Relaxed surfaces of As2TeSe6 (C2/m)

Miller indices refer to the conventional cell with roughly a = 16.5 Å, b = 3.8 Å, c = 7.8 Å, beta = 105.8°. A slab's termination, or an adsorbate's site, needn't be the most stable one. Unless it was free, the lattice is the bulk crystal's, which may come from another functional.

A (40-1) slab (12 As, 36 Se and 6 Te atoms), relaxed in r2SCAN+D4 with the first 24 atoms held:
54
Lattice="7.4246 0 0 1.8562 15.2437 0 0 0 25.903" pbc="T T F"
Se 1.856 4.251 10.7
Se 5.568 4.251 10.7
Te 1.856 8.814 11.011
Te 5.568 8.814 11.011
Se 1.856 13.377 11.322
Se 5.568 13.377 11.322
Se 3.712 7.087 12.089
Se 7.425 7.087 12.089
As 3.712 11.811 12.358
As 7.425 11.811 12.358
Se 1.856 0.972 12.505
Se 5.568 0.972 12.505
Se 1.856 10.226 13.398
Se 5.568 10.226 13.398
As 1.856 14.631 13.545
As 5.568 14.631 13.545
Se 3.712 4.111 13.814
Se 7.425 4.111 13.814
Se 3.712 13.065 14.581
Se 7.425 13.065 14.581
Te 1.856 2.384 14.892
Te 5.568 2.384 14.892
Se 1.856 6.947 15.203
Se 5.568 6.947 15.203
Se 7.166 13.9 6.985
Se 3.494 4.686 7.383
Se 7.408 4.237 7.477
Te 1.958 15.157 7.491
Se 3.748 0.137 7.967
As 1.951 3.217 8.524
Se 5.555 7.408 8.58
Se 1.834 7.477 8.623
As 5.647 2.986 8.662
Se 4.126 14.086 9.192
Se 6.987 1.087 9.642
As 3.693 5.981 9.587
As 7.418 5.931 9.775
Se 7.43 10.532 9.926
Se 3.706 10.54 9.956
Se 3.719 0.658 15.946
Se 7.42 0.666 15.977
As 7.431 5.267 16.128
As 3.732 5.217 16.316
Se 7.862 10.111 16.261
Se 5.155 12.356 16.711
As 1.777 8.212 17.241
Se 5.59 3.72 17.28
Se 1.87 3.79 17.323
As 5.474 7.981 17.379
Se 3.677 11.06 17.935
Se 7.441 6.96 18.426
Te 7.323 11.285 18.412
Se 3.931 6.511 18.52
Se 2.115 12.541 18.918

A (201) slab (6 As, 18 Se and 3 Te atoms), relaxed in r2SCAN+D4 with the first 9 atoms held:
27
Lattice="3.7123 0 0 1.8562 12.326 0 0 0 28.0683" pbc="T T F"
Se 3.712 3.985 11.93
Se 1.856 1.019 12.495
As 1.856 5.488 13.086
Se 1.856 9.968 13.335
Se 3.712 6.981 14.224
Te 3.712 11.553 14.612
Se 1.856 3.799 15
Se 3.712 0.812 15.89
As 3.712 5.293 16.139
Se 3.712 7.52 7.281
Se 1.856 8.836 8.273
As 3.712 11.966 8.269
Se 1.856 4.044 8.508
Se 3.712 1.119 9.031
Te 3.712 5.528 9.748
Se 3.712 10.285 9.976
Se 1.856 7.185 11.1
As 1.856 11.816 11.529
Se 3.712 9.866 16.763
Se 1.856 6.843 17.335
As 1.856 11.429 17.801
Se 3.712 3.639 18.215
Se 1.856 0.565 19.166
Te 1.856 5.347 19.469
Se 1.856 9.722 20.074
Se 3.712 6.877 20.667
As 3.712 11.213 20.842

A (11-1) slab (8 As, 24 Se and 4 Te atoms), relaxed in r2SCAN+D4 with the first 14 atoms held:
36
Lattice="8.3293 0 0 2.6037 7.9629 0 0 0 26.9727" pbc="T T F"
Se 2.507 6.94 11.075
Se 3.456 0.624 11.543
Te 0.827 1.46 11.831
Se 6.528 2.296 12.119
Se 1.751 3.943 12.586
As 7.457 4.645 12.932
Se 5.026 5.368 13.22
Se 8.388 6.975 13.753
As 5.958 7.699 14.041
Se 0.731 0.437 14.387
Se 4.283 2.084 14.854
Te 1.655 2.92 15.142
Se 7.355 3.756 15.43
Se 2.578 5.403 15.897
Se 6.665 3.96 6.988
As 4.405 4.891 7.5
Se 8.034 5.578 7.908
Se 5.074 7.063 8.093
Te 10.591 7.864 8.64
Se 5.566 0.838 8.783
Se 0.815 2.136 9.027
As 6.421 2.93 9.73
Se 4.076 3.885 9.722
Se 7.72 5.474 10.318
As 5.188 6.28 10.745
As 8.227 6.064 16.227
Se 5.695 6.87 16.655
As 4.39 1.451 17.243
Se 6.735 0.496 17.25
Se 1.667 2.244 17.946
Se 5.246 3.543 18.19
Te 2.824 4.479 18.333
Se 8.341 5.28 18.879
Se 5.38 6.765 19.065
As 9.01 7.452 19.473
Se 4.146 0.42 19.985

A (11-3) slab (10 As, 30 Se and 5 Te atoms), relaxed in r2SCAN+D4 with the first 17 atoms held:
45
Lattice="8.3293 0 0 -4.071 12.7399 0 0 0 24.2282" pbc="T T F"
Se 5.11 8.042 10.233
Se 1.558 6.392 10.69
As 4.181 5.613 10.759
Se 6.612 4.845 10.889
Se 3.25 3.196 11.269
As 5.681 2.428 11.399
Se -0.026 1.649 11.469
Se 4.752 -0.001 11.926
Te 3.309 11.875 12.114
Se -2.392 11.011 12.303
As 5.009 8.582 12.829
Se 2.386 9.361 12.76
Se -0.89 7.814 12.959
Se 4.077 6.165 13.339
Se 0.802 4.617 13.538
As 6.508 5.397 13.469
Se 5.579 2.968 13.995
Se 2.295 8.564 7.275
As -0.072 8.992 7.443
Se -1.041 6.783 7.532
Se 4.159 5.008 8.12
Te 1.333 5.747 8.062
Se 0.624 3.388 8.455
Se 2.462 0.185 8.637
Se 5.704 1.852 8.823
As 3.235 2.901 8.808
Se -2.543 10.751 9.162
Se 3.446 11.491 9.299
As 0.678 12.441 9.43
Se -0.201 9.504 9.823
Te 2.513 8.843 10.064
Te -0.153 2.167 14.164
Se 2.561 1.506 14.405
As -2.389 11.309 14.798
Se 3.172 12.259 14.93
Se 4.903 0.259 15.066
As -0.875 8.109 15.42
Se 4.985 9.158 15.405
Se -0.102 10.825 15.591
Se 1.736 7.622 15.773
Se -1.799 6.002 16.108
Te 1.027 5.263 16.166
Se 3.401 4.226 16.697
As 2.432 2.018 16.785
Se 0.065 2.445 16.954

A (510) slab (10 As, 30 Se and 5 Te atoms), relaxed in r2SCAN+D4 with the first 18 atoms held:
45
Lattice="7.5104 0 0 -1.9701 12.173 0 0 0 25.814" pbc="T T F"
Se 1.776 2.55 10.674
Se 5.515 2.647 10.788
Te 3.57 10.195 11.075
Se 3.595 5.57 11.363
Se -0.176 5.667 11.477
As -0.1 1.185 11.934
Se 1.535 8.799 12.3
Se 5.606 8.76 12.254
As 1.701 4.201 12.619
Se -0.194 11.893 13.076
Se 3.545 11.989 13.19
Te 3.57 7.364 13.478
Se 3.595 2.74 13.766
Se -0.176 2.836 13.88
As 5.44 10.528 14.337
Se 5.606 5.93 14.656
Se 1.535 5.969 14.702
As 1.701 1.37 15.021
Se 4.473 3.636 7.29
As -0.251 6.593 7.285
Se 0.286 2.219 7.503
Se 1.67 5.423 8.139
As 1.426 9.857 8.097
Se 5.351 5.441 8.444
Te 5.668 1.354 8.489
Se 3.356 8.623 8.694
Se -0.405 8.349 8.959
As 0.083 3.916 9.543
Se 5.407 11.659 9.726
Se 1.364 11.436 9.874
As 1.673 6.958 10.386
Se 3.424 9.076 15.64
Te 3.684 4.613 15.898
Se 1.557 11.84 16.041
Se -0.369 9.171 16.125
Se 7.207 0.09 16.302
As 5.045 7.963 17.036
Se 6.151 3.614 17.166
Se 2.072 2.672 17.694
As -0.895 10.87 17.758
Te 4.1 1.287 17.856
Se 0.887 6.671 18.022
Se 3.157 6.154 18.307
Se 4.865 9.566 18.837
Se -0.657 5.094 18.877

A (31-3) slab (12 As, 36 Se and 6 Te atoms), relaxed in r2SCAN+D4 with the first 21 atoms held:
54
Lattice="9.8458 0 0 -2.0443 10.935 0 0 0 26.3877" pbc="T T F"
Se 5.68 6.798 11.098
Se 6.423 2.996 11.21
Se 4.949 10.385 11.214
As 4.937 0.865 11.747
Te 4.199 4.566 11.742
As 3.461 8.267 11.738
Se 1.975 6.135 12.275
Se 1.405 9.682 12.27
Se 2.718 2.334 12.386
Se 7.78 9.081 13.138
Se 8.522 5.279 13.25
Se 9.093 1.732 13.254
As 7.037 3.148 13.787
Te 6.299 6.849 13.782
As 5.561 10.55 13.778
Se 5.549 1.03 14.31
Se 4.075 8.418 14.314
Se 4.818 4.617 14.426
Se 2.078 0.428 15.178
Se 1.347 4.015 15.294
Se 0.776 7.562 15.29
Se 0.81 5.745 7.043
Se -0.191 10.176 6.964
As -0.731 4.084 7.664
As 8.378 7.47 7.734
Se 7.092 5.439 7.934
Te 7.534 10.894 7.949
Se 6.228 8.67 8.02
Se 6.274 2.275 8.887
Se 4.441 0.842 8.963
Se 3.52 4.54 9.054
Se 2.776 8.157 9.107
As 1.495 6.044 9.626
Te 2.016 2.374 9.664
As 0.762 9.483 9.84
Se -0.219 3.877 10.084
Se -0.762 7.575 10.111
Se 0.386 0.169 10.441
As -0.717 5.386 15.638
As -0.23 1.845 15.825
Te -1.539 9.231 15.796
Se 7.6 3.299 16.208
Se 6.193 10.711 16.451
Se 6.752 6.869 16.628
Se 3.016 10.061 17.409
Se 4.935 2.584 17.631
Se 4.569 6.399 17.64
Te 3.066 0.468 17.75
As 1.243 7.657 17.687
As 1.69 4.034 17.79
Se 0.369 2.169 18.402
Se -0.024 5.617 18.428
Se -0.555 9.024 18.508
Se 5.046 4.53 18.92

A (31-1) slab (16 As, 48 Se and 8 Te atoms), relaxed in r2SCAN+D4 with the first 26 atoms held:
72
Lattice="9.8077 0 0 2.7276 15.1863 0 0 0 26.0565" pbc="T T F"
Se 7.042 5.033 11.072
Se 3.502 12.627 11.072
Se 5.584 1.736 11.478
Se 2.044 9.329 11.478
Te 0 0 11.733
Te 6.268 7.593 11.733
Se 10.491 5.857 11.989
Se 6.951 13.45 11.989
Se 9.033 2.56 12.395
Se 5.493 10.153 12.395
As 3.578 0.726 12.69
As 9.845 8.319 12.69
Se 4.054 6.537 13.028
Se 10.322 14.13 13.028
Se 2.916 3.199 13.388
Se 9.184 10.792 13.388
As 6.932 1.416 13.726
As 3.392 9.009 13.726
Se 7.745 7.176 14.021
Se 4.205 14.769 14.021
Se 6.287 3.879 14.427
Se 2.747 11.472 14.427
Te 0.703 2.143 14.683
Te 6.97 9.736 14.683
Se 4.926 0.406 14.938
Se 11.194 8 14.938
Se 4.391 14.071 7.288
Se 7.767 6.868 7.538
Se 1.559 1.125 7.833
Se 4.392 10.958 7.76
Se 7.89 3.249 7.906
As 1.894 4.887 7.992
As 8.287 12.284 8.004
Se 7.715 14.611 8.409
Se 1.389 7.221 8.494
Te 6.154 5.306 8.59
Te 2.43 12.884 8.73
Se 9.807 3.725 9.147
Se 6.317 11.131 9.076
Se 8.424 0.16 9.335
Se 4.808 7.727 9.39
As 9.191 6.434 9.835
As 5.799 13.792 9.85
Se 3.145 4.389 9.937
Se 9.547 11.854 9.961
Se 2.327 1.08 10.18
Se 8.518 8.725 10.475
As 2.797 6.873 10.829
As 9.082 14.479 10.802
Se 6.252 12.418 15.386
As 4.245 2.909 15.539
Se 9.842 4.837 15.485
As 10.343 10.241 15.658
Se 4.782 8.647 15.951
Se 8.245 1.174 16.111
Se 3.669 5.43 16.388
As 3.942 11.2 16.516
As 7.556 3.466 16.585
Se 9.787 12.986 16.584
Se 8.401 9.314 16.927
Se 2.098 1.968 17.306
Se 3.311 13.486 17.562
Te 1.291 4.351 17.658
Te 7.432 12.557 17.709
Se 6.8 6.205 17.825
Se 2.067 10.135 17.943
Se 5.594 2.666 17.971
As 4.825 4.919 18.432
As 11.232 12.436 18.481
Se 6.8 14.713 18.529
Se 8.978 3.385 19.093
Se 8.132 5.513 19.633
